Relaxed structures: Pbca PdSe2(001) on Fd-3m Ge(110)

2 cells of PdSe2(001) on 3 of Ge(110), with [100] along [001]; the film is strained by +1.7% and −2.1% in the plane and +0.9% along its normal. The learned potential PET-MAD placed the film on the substrate, for up to three pairs of terminations. DFT then relaxed up to 6 Å on each side of the interface, with the rest of the substrate held and the rest of the film rigid, and the same atoms of each slab alone.

The interface (66 Ge, 6 H, 24 Pd and 48 Se atoms), relaxed in r2SCAN+rVV10:
144
Lattice="0 5.658 0 -12.0024 0 0 0 0 57.6" pbc="T T F"
H -11.991 1.942 6.837
H -7.991 1.942 6.837
H -3.99 1.942 6.837
H -10.001 5.136 6.833
H -6 5.136 6.833
H -1.999 5.136 6.833
Ge -11.999 2.852 8.079
Ge -7.998 2.852 8.079
Ge -3.997 2.852 8.079
Ge -9.998 4.229 8.079
Ge -5.997 4.229 8.079
Ge -1.997 4.229 8.079
Ge -11.998 1.418 10.05
Ge -7.998 1.418 10.05
Ge -3.997 1.418 10.05
Ge -9.998 0.001 10.05
Ge -5.998 0.001 10.05
Ge -1.997 0.001 10.05
Ge -12.001 2.829 12.053
Ge -8 2.829 12.053
Ge -3.999 2.829 12.053
Ge -9.999 4.246 12.052
Ge -5.999 4.246 12.052
Ge -1.998 4.246 12.052
Ge -10.002 0 14.053
Ge -6.001 0 14.053
Ge -2 0 14.053
Ge -8.002 1.415 14.053
Ge -4.001 1.415 14.053
Ge 0 1.415 14.053
Ge -8.002 2.829 16.054
Ge -4.001 2.829 16.054
Ge 0 2.829 16.054
Ge -10.002 4.244 16.054
Ge -6.001 4.244 16.054
Ge -2 4.244 16.054
Ge -10.002 0 18.054
Ge -6.001 0 18.054
Ge -2 0 18.054
Ge -8.002 1.415 18.054
Ge -4.001 1.415 18.054
Ge 0 1.415 18.054
Ge -8.002 2.829 20.054
Ge -4.001 2.829 20.054
Ge 0 2.829 20.054
Ge -10.002 4.244 20.054
Ge -6.001 4.244 20.054
Ge -2 4.244 20.054
Ge -10.002 0 22.055
Ge -6.001 0 22.055
Ge -2 0 22.055
Ge -8.002 1.415 22.055
Ge -4.001 1.415 22.055
Ge 0 1.415 22.055
Ge -0.001 2.834 24.046
Ge -2.021 4.233 24.033
Ge -8.01 2.825 24.066
Ge -4.016 2.829 24.067
Ge -10.007 4.238 24.056
Ge -6.002 4.256 24.076
Ge -8.027 1.347 26.039
Ge -0.025 1.348 25.998
Ge -2.045 5.656 26
Ge -5.957 0.046 26.072
Ge -3.973 1.503 26.136
Ge -10.036 5.571 26.118
Ge -7.894 2.884 27.941
Ge -0.28 2.904 27.859
Ge -3.898 3.034 28.108
Ge -10.085 4.005 28.085
Ge -5.973 4.355 28.114
Ge -1.984 4.626 28.214
Se -10.406 0.033 29.977
Se -1.275 1.658 29.963
Se -7.566 1.648 30.118
Se -4.371 0.168 30.228
Pd -6.74 5.045 30.432
Pd -3.586 2.457 30.553
Pd -0.692 5.045 30.632
Pd -9.777 2.26 31.014
Se -5.839 2.968 31.359
Se -8.953 4.54 31.518
Se -0.051 2.923 31.651
Se -2.894 4.613 31.696
Se -6.017 0.121 33.874
Se -0.004 0.115 33.888
Se -9.009 1.708 33.867
Se -3.011 1.71 33.876
Pd -6.734 2.332 34.607
Pd -0.733 2.332 34.607
Pd -9.737 5.161 34.611
Pd -3.736 5.161 34.611
Se -10.447 2.932 35.344
Se -4.445 2.932 35.344
Se -7.456 4.542 35.338
Se -1.455 4.542 35.338
Se -10.46 0.106 37.774
Se -4.459 0.106 37.774
Se -7.462 1.715 37.781
Se -1.461 1.715 37.781
Pd -9.742 2.33 38.515
Pd -3.741 2.33 38.515
Pd -6.746 5.161 38.511
Pd -0.745 5.161 38.511
Se -6.02 2.951 39.241
Se -0.019 2.951 39.241
Se -9.034 4.56 39.254
Se -3.033 4.56 39.254
Se -6.015 0.121 41.688
Se -0.014 0.121 41.688
Se -9.02 1.727 41.678
Se -3.019 1.727 41.678
Pd -6.734 2.332 42.418
Pd -0.733 2.332 42.418
Pd -9.737 5.161 42.422
Pd -3.736 5.161 42.422
Se -7.456 4.542 43.149
Se -1.455 4.542 43.149
Se -10.447 2.932 43.155
Se -4.445 2.932 43.155
Se -10.46 0.106 45.585
Se -4.459 0.106 45.585
Se -7.462 1.715 45.593
Se -1.461 1.715 45.593
Pd -9.742 2.33 46.326
Pd -3.741 2.33 46.326
Pd -6.746 5.161 46.322
Pd -0.745 5.161 46.322
Se -6.025 2.943 47.04
Se -0.023 2.943 47.04
Se -9.028 4.548 47.042
Se -3.027 4.548 47.042
Se -11.954 0.11 49.417
Se -5.953 0.11 49.417
Se -8.956 1.72 49.419
Se -2.955 1.72 49.419
Pd -6.662 2.352 50.082
Pd -0.661 2.352 50.082
Pd -9.659 5.132 50.084
Pd -3.658 5.132 50.084
Se -10.395 2.933 50.872
Se -4.393 2.933 50.872
Se -7.389 4.555 50.874
Se -1.388 4.555 50.874

The strained slab of Pbca PdSe2(001) alone (24 Pd and 48 Se atoms), relaxed in r2SCAN+rVV10:
72
Lattice="0 5.658 0 -12.0024 0 0 0 0 34.56" pbc="T T F"
Se -10.481 0.082 6.843
Se -4.48 0.082 6.843
Se -7.481 1.674 6.844
Se -1.48 1.674 6.844
Pd -9.741 2.273 7.628
Pd -3.74 2.273 7.629
Pd -6.739 5.142 7.629
Pd -0.739 5.142 7.629
Se -6.026 2.904 8.295
Se -0.025 2.904 8.295
Se -9.026 4.511 8.294
Se -3.025 4.511 8.294
Se -6.099 0.08 10.704
Se -0.097 0.08 10.703
Se -9.096 1.678 10.697
Se -3.095 1.678 10.697
Pd -6.823 2.297 11.424
Pd -0.822 2.297 11.424
Pd -9.827 5.126 11.428
Pd -3.825 5.126 11.428
Se -10.536 2.897 12.161
Se -4.535 2.897 12.161
Se -7.545 4.507 12.155
Se -1.544 4.507 12.155
Se -10.55 0.071 14.591
Se -4.548 0.071 14.591
Se -7.552 1.68 14.598
Se -1.55 1.68 14.598
Pd -9.831 2.295 15.332
Pd -3.83 2.295 15.332
Pd -6.835 5.126 15.328
Pd -0.834 5.126 15.328
Se -6.11 2.916 16.058
Se -0.108 2.916 16.058
Se -9.123 4.525 16.071
Se -3.122 4.525 16.071
Se -6.105 0.086 18.506
Se -0.104 0.086 18.506
Se -9.11 1.692 18.496
Se -3.108 1.692 18.496
Pd -6.823 2.297 19.235
Pd -0.822 2.297 19.235
Pd -9.827 5.126 19.239
Pd -3.825 5.126 19.239
Se -10.536 2.897 19.972
Se -4.535 2.897 19.972
Se -7.545 4.507 19.966
Se -1.544 4.507 19.966
Se -10.55 0.071 22.402
Se -4.548 0.071 22.402
Se -7.552 1.68 22.41
Se -1.55 1.68 22.41
Pd -9.831 2.295 23.143
Pd -3.83 2.295 23.143
Pd -6.835 5.126 23.14
Pd -0.834 5.126 23.14
Se -6.114 2.908 23.857
Se -0.113 2.908 23.857
Se -9.117 4.513 23.859
Se -3.116 4.513 23.859
Se -6.043 0.075 26.234
Se -0.041 0.075 26.234
Se -9.045 1.684 26.237
Se -3.044 1.684 26.237
Pd -6.751 2.317 26.899
Pd -0.75 2.317 26.899
Pd -9.748 5.097 26.902
Pd -3.747 5.097 26.902
Se -10.484 2.897 27.689
Se -4.483 2.897 27.689
Se -7.478 4.52 27.691
Se -1.477 4.52 27.691
